Relaxed structures: I222 Ag2BaSnSe4(010) on F-43m InP(111)B

2 cells of Ag2BaSnSe4(010) on 8 of InP(111)B, with [001] along [10-1]; the film is strained by +1.0% and −0.3% in the plane and −0.4% along its normal. The learned potential PET-MAD placed the film on the substrate, for up to three pairs of terminations. DFT then relaxed up to 6 Å on each side of the interface, with the rest of the substrate held and the rest of the film rigid, and the same atoms of each slab alone.

The interface (24 Ag, 12 Ba, 56 In, 56 P, 48 Se and 12 Sn atoms), relaxed in r2SCAN+rVV10:
208
Lattice="8.3241 0 0 0 14.4177 0 0 0 60.48" pbc="T T F"
P 6.245 6.01 7.216
P 2.083 13.219 7.216
In 6.247 3.839 8.785
In 4.372 7.098 8.791
In 8.122 7.091 8.792
In 2.085 11.048 8.785
In 0.21 14.307 8.791
In 3.959 14.3 8.792
P 6.247 1.202 9.374
P 2.085 8.411 9.374
In 2.088 3.614 9.675
In 6.25 10.823 9.675
P 2.087 1.191 9.965
P 4.189 4.822 9.966
P 8.31 4.817 9.965
P 6.249 8.4 9.965
P 0.026 12.03 9.966
P 4.149 12.025 9.965
In 6.242 1.203 12.154
In 2.08 8.412 12.154
In 2.081 1.203 12.491
In 0.002 4.806 12.49
In 4.161 4.806 12.492
In 6.243 8.412 12.491
In 4.164 12.015 12.49
In 8.323 12.015 12.492
P 0 2.403 13.251
P 4.162 2.403 13.251
P 2.081 6.007 13.251
P 6.243 6.007 13.251
P 0 9.612 13.251
P 4.162 9.612 13.251
P 2.081 13.216 13.251
P 6.243 13.216 13.251
In 0 2.403 15.799
In 4.162 2.403 15.799
In 2.081 6.007 15.799
In 6.243 6.007 15.799
In 0 9.612 15.799
In 4.162 9.612 15.799
In 2.081 13.216 15.799
In 6.243 13.216 15.799
P 0 0 16.649
P 4.162 0 16.649
P 2.081 3.604 16.649
P 6.243 3.604 16.649
P 0 7.209 16.649
P 4.162 7.209 16.649
P 2.081 10.813 16.649
P 6.243 10.813 16.649
In 0 0 19.198
In 4.162 0 19.198
In 2.081 3.604 19.198
In 6.243 3.604 19.198
In 0 7.209 19.198
In 4.162 7.209 19.198
In 2.081 10.813 19.198
In 6.243 10.813 19.198
P 2.081 1.202 20.047
P 6.243 1.202 20.047
P 0 4.806 20.047
P 4.162 4.806 20.047
P 2.081 8.41 20.047
P 6.243 8.41 20.047
P 0 12.015 20.047
P 4.162 12.015 20.047
In 2.081 1.202 22.596
In 6.243 1.202 22.596
In 0 4.806 22.596
In 4.162 4.806 22.596
In 2.081 8.41 22.596
In 6.243 8.41 22.596
In 0 12.015 22.596
In 4.162 12.015 22.596
P 0 2.403 23.446
P 4.162 2.403 23.446
P 2.081 6.007 23.446
P 6.243 6.007 23.446
P 0 9.612 23.446
P 4.162 9.612 23.446
P 2.081 13.216 23.446
P 6.243 13.216 23.446
In 0.014 2.411 26.001
In 4.147 2.404 25.997
In 2.074 5.986 25.974
In 6.229 6.001 25.992
In 0.001 9.63 26
In 4.159 9.624 26.014
In 2.051 13.189 25.972
In 6.248 13.192 25.999
P 0 0.001 26.802
P 0.003 7.204 26.792
P 4.137 7.195 26.788
P 4.134 14.384 26.775
P 2.081 3.611 26.901
P 6.242 3.602 26.853
P 2.079 10.818 26.894
P 6.245 10.811 26.924
In 3.973 0.045 29.297
In 3.969 7.15 29.318
In 0.091 7.323 29.322
In 0.111 14.373 29.342
In 6.069 3.665 29.401
In 2.188 3.491 29.469
In 1.967 10.73 29.461
In 6.328 10.888 29.51
P 6.207 1.137 29.935
P 6.156 8.345 29.992
Se 8.312 4.853 30.346
P 2.07 8.397 30.449
P 2.044 1.17 30.467
P 4.116 4.855 30.468
Se 4.132 12.031 30.497
P 0.043 12.094 30.461
Se 5.947 0.769 32.155
Se 6.007 7.814 32.192
Ag 5.249 5.08 32.651
Ag 0.269 13.068 32.692
Ag 8.197 5.804 32.821
Ag 5.738 12.682 32.937
Sn 7.876 2.422 33.171
Sn 7.874 9.577 33.159
Ba 3.231 9.208 33.43
Ba 3.2 2.044 33.45
Se 0.522 0.383 34.566
Se 6.011 3.604 34.616
Se 0.545 7.566 34.59
Se 5.984 10.749 34.585
Se 1.698 11.364 35.34
Se 1.69 4.152 35.375
Se 4.693 7.08 35.379
Se 4.682 14.302 35.379
Ag 1.697 2.034 36.836
Ag 4.733 2.022 36.821
Sn 3.185 5.632 36.829
Ag 1.668 9.238 36.809
Ag 4.708 9.214 36.833
Sn 3.179 12.833 36.825
Ba 7.35 12.835 36.825
Ba 7.359 5.66 36.853
Se 4.641 4.137 38.291
Se 1.731 7.122 38.289
Se 4.641 11.345 38.291
Se 1.731 14.33 38.289
Se 5.891 0.557 39.081
Se 0.478 3.493 39.081
Se 5.891 7.766 39.081
Se 0.478 10.702 39.081
Ag 0.523 5.62 40.54
Ag 5.847 5.642 40.546
Ag 0.523 12.829 40.54
Ag 5.847 12.851 40.546
Ba 3.184 2.025 40.555
Sn 7.348 2.023 40.558
Ba 3.184 9.234 40.555
Sn 7.348 9.232 40.558
Se 0.479 0.532 42.017
Se 5.893 3.517 42.015
Se 0.479 7.741 42.017
Se 5.893 10.726 42.015
Se 1.729 4.161 42.807
Se 4.641 7.097 42.808
Se 1.729 11.37 42.807
Se 4.641 14.306 42.808
Ag 1.685 2.038 44.272
Ag 4.685 2.016 44.267
Sn 3.186 5.628 44.284
Ba 7.347 5.629 44.281
Ag 1.685 9.246 44.272
Ag 4.685 9.225 44.267
Sn 3.186 12.837 44.284
Ba 7.347 12.838 44.281
Se 4.641 4.137 45.743
Se 1.731 7.122 45.741
Se 4.641 11.345 45.743
Se 1.731 14.33 45.741
Se 5.891 0.557 46.533
Se 0.478 3.493 46.534
Se 5.891 7.766 46.533
Se 0.478 10.702 46.534
Ba 3.184 2.025 48.007
Sn 7.348 2.023 48.01
Ag 0.523 5.62 47.993
Ag 5.847 5.642 47.998
Ba 3.184 9.234 48.007
Sn 7.348 9.232 48.01
Ag 0.523 12.829 47.993
Ag 5.847 12.851 47.998
Se 0.48 0.522 49.449
Se 5.885 3.525 49.447
Se 0.48 7.731 49.449
Se 5.885 10.734 49.447
Se 1.752 4.066 50.411
Se 4.613 7.189 50.414
Se 1.752 11.275 50.411
Se 4.613 14.398 50.414
Ba 7.34 5.621 51.621
Ba 7.34 12.83 51.621
Ag 1.731 1.855 51.718
Ag 4.634 2.192 51.715
Ag 1.731 9.064 51.718
Ag 4.634 9.401 51.715
Sn 3.178 5.634 51.899
Sn 3.178 12.843 51.899
Se 4.778 4.218 53.25
Se 4.778 11.427 53.25
Se 1.572 7.04 53.255
Se 1.572 14.249 53.255

The strained slab of I222 Ag2BaSnSe4(010) alone (24 Ag, 12 Ba, 48 Se and 12 Sn atoms), relaxed in r2SCAN+rVV10:
96
Lattice="8.3241 0 0 0 14.4177 0 0 0 35.84" pbc="T T F"
Se 5.733 0.603 7.074
Se 0.63 3.421 7.074
Se 5.733 7.812 7.074
Se 0.63 10.63 7.074
Sn 7.344 2.011 8.422
Sn 7.344 9.22 8.422
Ag 0.465 5.444 8.611
Ag 5.885 5.79 8.617
Ag 0.465 12.653 8.611
Ag 5.885 12.999 8.617
Ba 3.18 2.012 8.716
Ba 3.18 9.221 8.716
Se 0.446 0.452 9.911
Se 5.916 3.572 9.911
Se 0.446 7.66 9.911
Se 5.916 10.781 9.911
Se 1.727 4.127 10.891
Se 4.636 7.112 10.894
Se 1.727 11.336 10.891
Se 4.636 14.321 10.894
Ag 1.666 1.985 12.303
Ag 4.692 2.045 12.302
Ba 7.342 5.617 12.303
Ag 1.666 9.194 12.303
Ag 4.692 9.254 12.302
Ba 7.342 12.825 12.303
Sn 3.183 5.616 12.352
Sn 3.183 12.825 12.352
Se 4.637 4.125 13.802
Se 1.727 7.11 13.8
Se 4.637 11.334 13.802
Se 1.727 14.319 13.8
Se 5.887 0.545 14.592
Se 0.475 3.481 14.593
Se 5.887 7.754 14.592
Se 0.475 10.69 14.593
Ba 3.181 2.013 16.066
Sn 7.345 2.012 16.069
Ag 0.519 5.609 16.052
Ag 5.844 5.63 16.057
Ba 3.181 9.222 16.066
Sn 7.345 9.22 16.069
Ag 0.519 12.818 16.052
Ag 5.844 12.839 16.057
Se 0.475 0.52 17.528
Se 5.889 3.505 17.526
Se 0.475 7.729 17.528
Se 5.889 10.714 17.526
Se 1.725 4.149 18.318
Se 4.637 7.085 18.319
Se 1.725 11.358 18.318
Se 4.637 14.294 18.319
Ag 1.682 2.026 19.783
Ag 4.681 2.004 19.778
Sn 3.183 5.616 19.796
Ba 7.343 5.617 19.792
Ag 1.682 9.235 19.783
Ag 4.681 9.213 19.778
Sn 3.183 12.825 19.796
Ba 7.343 12.826 19.792
Se 4.637 4.125 21.254
Se 1.727 7.11 21.252
Se 4.637 11.334 21.254
Se 1.727 14.319 21.252
Se 5.887 0.545 22.044
Se 0.475 3.481 22.045
Se 5.887 7.754 22.044
Se 0.475 10.69 22.045
Ba 3.181 2.013 23.518
Sn 7.345 2.012 23.522
Ag 0.519 5.609 23.504
Ag 5.844 5.63 23.509
Ba 3.181 9.222 23.518
Sn 7.345 9.22 23.522
Ag 0.519 12.818 23.504
Ag 5.844 12.839 23.509
Se 0.476 0.51 24.96
Se 5.881 3.513 24.958
Se 0.476 7.719 24.96
Se 5.881 10.722 24.958
Se 1.748 4.054 25.923
Se 4.609 7.177 25.925
Se 1.748 11.263 25.923
Se 4.609 14.386 25.925
Ba 7.337 5.609 27.132
Ba 7.337 12.818 27.132
Ag 1.727 1.843 27.229
Ag 4.631 2.18 27.227
Ag 1.727 9.052 27.229
Ag 4.631 9.389 27.227
Sn 3.174 5.622 27.41
Sn 3.174 12.831 27.41
Se 4.774 4.206 28.761
Se 1.568 7.028 28.766
Se 4.774 11.415 28.761
Se 1.568 14.237 28.766

The interface (24 Ag, 12 Ba, 56 In, 56 P, 48 Se and 12 Sn atoms), relaxed in r2SCAN+rVV10:
208
Lattice="8.3241 0 0 0 14.4177 0 0 0 60.48" pbc="T T F"
In 4.173 2.575 7.834
In 2.248 5.921 7.832
In 6.102 5.916 7.833
In 0.011 9.783 7.834
In 1.94 13.124 7.833
In 6.41 13.13 7.832
P 0.015 0.289 7.949
P 1.844 3.461 7.945
P 6.506 3.456 7.948
P 4.177 7.498 7.949
P 2.344 10.665 7.948
P 6.006 10.67 7.945
P 0.013 7.205 8.017
P 4.175 14.414 8.017
In 0.009 0.018 10.537
In 2.071 3.595 10.534
In 6.266 3.595 10.537
In 4.171 7.227 10.537
In 2.104 10.803 10.537
In 6.234 10.804 10.534
In 4.172 -0.001 10.627
In 0.01 7.208 10.627
P 2.083 1.206 11.425
P 6.259 1.204 11.426
P 0.007 4.796 11.425
P 4.169 4.805 11.406
P 2.097 8.413 11.426
P 6.245 8.415 11.425
P 0.007 12.014 11.406
P 4.169 12.005 11.425
In 2.081 1.202 13.965
In 6.243 1.202 13.965
In 0 4.806 13.965
In 4.162 4.806 13.965
In 2.081 8.41 13.965
In 6.243 8.41 13.965
In 0 12.015 13.965
In 4.162 12.015 13.965
P 0 2.403 14.815
P 4.162 2.403 14.815
P 2.081 6.007 14.815
P 6.243 6.007 14.815
P 0 9.612 14.815
P 4.162 9.612 14.815
P 2.081 13.216 14.815
P 6.243 13.216 14.815
In 0 2.403 17.364
In 4.162 2.403 17.364
In 2.081 6.007 17.364
In 6.243 6.007 17.364
In 0 9.612 17.364
In 4.162 9.612 17.364
In 2.081 13.216 17.364
In 6.243 13.216 17.364
P 0 0 18.213
P 4.162 0 18.213
P 2.081 3.604 18.213
P 6.243 3.604 18.213
P 0 7.209 18.213
P 4.162 7.209 18.213
P 2.081 10.813 18.213
P 6.243 10.813 18.213
In 0 0 20.762
In 4.162 0 20.762
In 2.081 3.604 20.762
In 6.243 3.604 20.762
In 0 7.209 20.762
In 4.162 7.209 20.762
In 2.081 10.813 20.762
In 6.243 10.813 20.762
P 2.081 1.202 21.612
P 6.243 1.202 21.612
P 0 4.806 21.612
P 4.162 4.806 21.612
P 2.081 8.41 21.612
P 6.243 8.41 21.612
P 0 12.015 21.612
P 4.162 12.015 21.612
In 2.081 1.202 24.16
In 6.243 1.202 24.16
In 0 4.806 24.16
In 4.162 4.806 24.16
In 2.081 8.41 24.16
In 6.243 8.41 24.16
In 0 12.015 24.16
In 4.162 12.015 24.16
P 4.167 9.611 24.812
P 4.168 2.409 24.909
P 8.315 2.394 25.024
P 2.073 5.998 25.01
P 6.249 6.01 25.03
P 2.077 13.208 24.998
P 8.322 9.617 25.142
P 6.246 13.24 25.115
In 4.186 9.422 27.265
In 4.307 2.547 27.413
In 8.231 2.333 27.594
In 6.283 6.032 27.618
In 2.017 6.1 27.584
In 2.077 13.168 27.553
In 0.019 9.459 27.791
In 6.283 13.337 27.754
P 2.079 3.563 28.233
P 4.068 0.151 28.347
P 4.142 7.173 28.391
P 2.243 10.71 28.396
P 6.139 10.844 28.388
P 6.268 3.659 28.562
P 0.153 0.004 28.729
P 8.321 7.122 28.744
In 2.405 1.561 29.911
In 4.251 10.634 30.113
Ag 5.473 3.788 30.932
Se 2.964 5.139 30.91
Se 5.735 8.425 31.032
Se 2.945 12.731 31.221
Se 5.959 1.181 31.255
Ba 0.186 6.729 32.096
Ag 2.74 3.098 32.43
Sn 4.308 6.763 32.387
Ba 0.162 14.081 32.497
Ag 5.846 10.296 32.736
Ag 2.869 10.627 32.712
Sn 4.505 14.181 32.669
Se 5.909 5.133 33.523
Se 2.777 8.306 33.775
Se 2.833 1.11 34.042
Se 5.882 12.485 34.006
Se 7.085 1.779 34.706
Se 1.64 4.717 34.676
Se 7.092 8.85 34.729
Se 1.593 11.89 34.767
Ag 7.018 6.505 35.78
Ba 4.407 3.284 36.135
Ag 1.655 6.854 36.119
Sn 0.219 3.21 36.189
Sn 0.166 10.37 36.217
Ag 1.707 13.996 36.25
Ag 7.084 14.104 36.219
Ba 4.362 10.381 36.253
Se 1.68 1.734 37.647
Se 7.094 4.719 37.645
Se 1.68 8.943 37.647
Se 7.094 11.928 37.645
Se 5.842 1.091 38.438
Se 2.93 5.363 38.437
Se 5.842 8.3 38.438
Se 2.93 12.572 38.437
Ag 2.887 3.24 39.902
Ag 5.886 3.218 39.897
Ba 0.224 6.831 39.911
Sn 4.388 6.83 39.915
Ag 2.887 10.449 39.902
Ag 5.886 10.427 39.897
Ba 0.224 14.04 39.911
Sn 4.388 14.039 39.915
Se 2.932 1.115 41.371
Se 5.842 5.339 41.373
Se 2.932 8.324 41.371
Se 5.842 12.547 41.373
Se 7.092 1.759 42.163
Se 1.68 4.695 42.164
Se 7.092 8.968 42.163
Se 1.68 11.904 42.164
Sn 0.226 3.226 43.641
Ba 4.386 3.227 43.637
Ag 1.724 6.823 43.623
Ag 7.049 6.844 43.628
Sn 0.226 10.434 43.641
Ba 4.386 10.436 43.637
Ag 1.724 14.031 43.623
Ag 7.049 14.053 43.628
Se 1.68 1.734 45.099
Se 7.094 4.719 45.097
Se 1.68 8.943 45.099
Se 7.094 11.928 45.097
Se 5.842 1.091 45.89
Se 2.93 5.363 45.889
Se 5.842 8.3 45.89
Se 2.93 12.572 45.889
Ag 5.886 3.218 47.349
Ag 5.886 10.427 47.349
Ag 2.887 3.24 47.354
Ba 0.224 6.831 47.364
Sn 4.388 6.83 47.367
Ag 2.887 10.449 47.354
Ba 0.224 14.04 47.364
Sn 4.388 14.039 47.367
Se 2.924 1.123 48.803
Se 5.843 5.328 48.806
Se 2.924 8.331 48.803
Se 5.843 12.537 48.806
Se 7.115 1.664 49.768
Se 1.652 4.787 49.77
Se 7.115 8.873 49.768
Se 1.652 11.996 49.77
Ba 4.379 3.219 50.977
Ba 4.379 10.427 50.977
Ag 7.094 6.662 51.074
Ag 1.674 6.998 51.072
Ag 7.094 13.871 51.074
Ag 1.674 14.207 51.072
Sn 0.217 3.232 51.255
Sn 0.217 10.441 51.255
Se 1.817 1.816 52.606
Se 6.935 4.638 52.612
Se 1.817 9.025 52.606
Se 6.935 11.847 52.612
